Relaxed crystal structures

Ag2HfTe3 (C2/m), relaxed in r2SCAN+rVV10:
{"group": "C2/m", "cell": {"a": 20.948, "b": 4.197, "c": 7.517, "beta": 92.63}, "sites": [["Ag", "4i", 0.0391, 0, 0.1588], ["Ag", "4i", 0.2925, 0, 0.5479], ["Hf", "4i", 0.353, 0, 0.935], ["Te", "4i", 0.0977, 0, 0.8337], ["Te", "4i", 0.2426, 0, 0.1958], ["Te", "4i", 0.4217, 0, 0.6269]]}

TlAgTe (Pnma), relaxed in r2SCAN+rVV10:
{"group": "Pnma", "cell": {"a": 8.696, "b": 4.884, "c": 7.823}, "sites": [["Tl", "4c", -0.015, 0.25, 0.676], ["Ag", "4c", 0.1651, 0.25, 0.0834], ["Te", "4c", 0.816, 0.25, 0.102]]}

YAgTe2 (R-3m), relaxed in r2SCAN+rVV10:
{"group": "R-3m", "cell": {"a": 4.373, "c": 20.861}, "sites": [["Ag", "3a", 0, 0, 0], ["Y", "3b", 0, 0, 0.5], ["Te", "6c", 0, 0, 0.2516]]}

NaAgTe (F-43m), relaxed in r2SCAN+rVV10:
{"group": "F-43m", "cell": {"a": 6.836}, "sites": [["Te", "4a", 0, 0, 0], ["Ag", "4c", 0.25, 0.25, 0.25], ["Na", "4d", 0.75, 0.75, 0.75]]}

AgBiTe2 (Fd-3m), relaxed in r2SCAN+rVV10:
{"group": "Fd-3m", "origin": 2, "cell": {"a": 12.295}, "sites": [["Bi", "16c", 0, 0, 0], ["Ag", "16d", 0.5, 0.5, 0.5], ["Te", "32e", 0.2557, 0.2557, 0.2557]]}

AgBiTe2 (P4/mmm), relaxed in r2SCAN+rVV10:
{"group": "P4/mmm", "cell": {"a": 4.37, "c": 6.137}, "sites": [["Ag", "1a", 0, 0, 0], ["Bi", "1d", 0.5, 0.5, 0.5], ["Te", "1c", 0.5, 0.5, 0], ["Te", "1b", 0, 0, 0.5]]}
